Relaxed point defects in Be2PtOs (Fm-3m)

Each is one defect in a periodic cell, named by the atoms that it adds and removes. Nearby atoms may have rearranged, and its site needn't be the most stable one. Unless it was free, the lattice is the bulk crystal's, which may come from another functional.

One interstitial H atom (Be8HOs4Pt4), relaxed in r2SCAN with the lattice free:
17
Lattice="-0.0473 0 -5.6314 5.6314 0 0.0473 0 -5.6581 0" pbc="T T T"
Pt 2.731 -2.785 -5.561
Pt -0.003 -5.614 -5.523
Os -0.03 -2.785 -5.55
Be 1.346 -4.244 -4.174
Be 4.153 -4.189 -4.161
Be 4.153 -1.381 -4.161
Be 1.346 -1.326 -4.174
Pt 2.674 -5.614 -2.846
Os 2.735 -2.785 -2.784
Os 5.492 -5.614 -2.662
Pt 5.59 -2.785 -2.742
H 4.124 -5.614 -1.396
Be 1.359 -4.189 -1.367
Be 1.359 -1.381 -1.367
Be 4.204 -3.973 -1.316
Be 4.204 -1.597 -1.316
Os 2.858 -5.614 -0.028
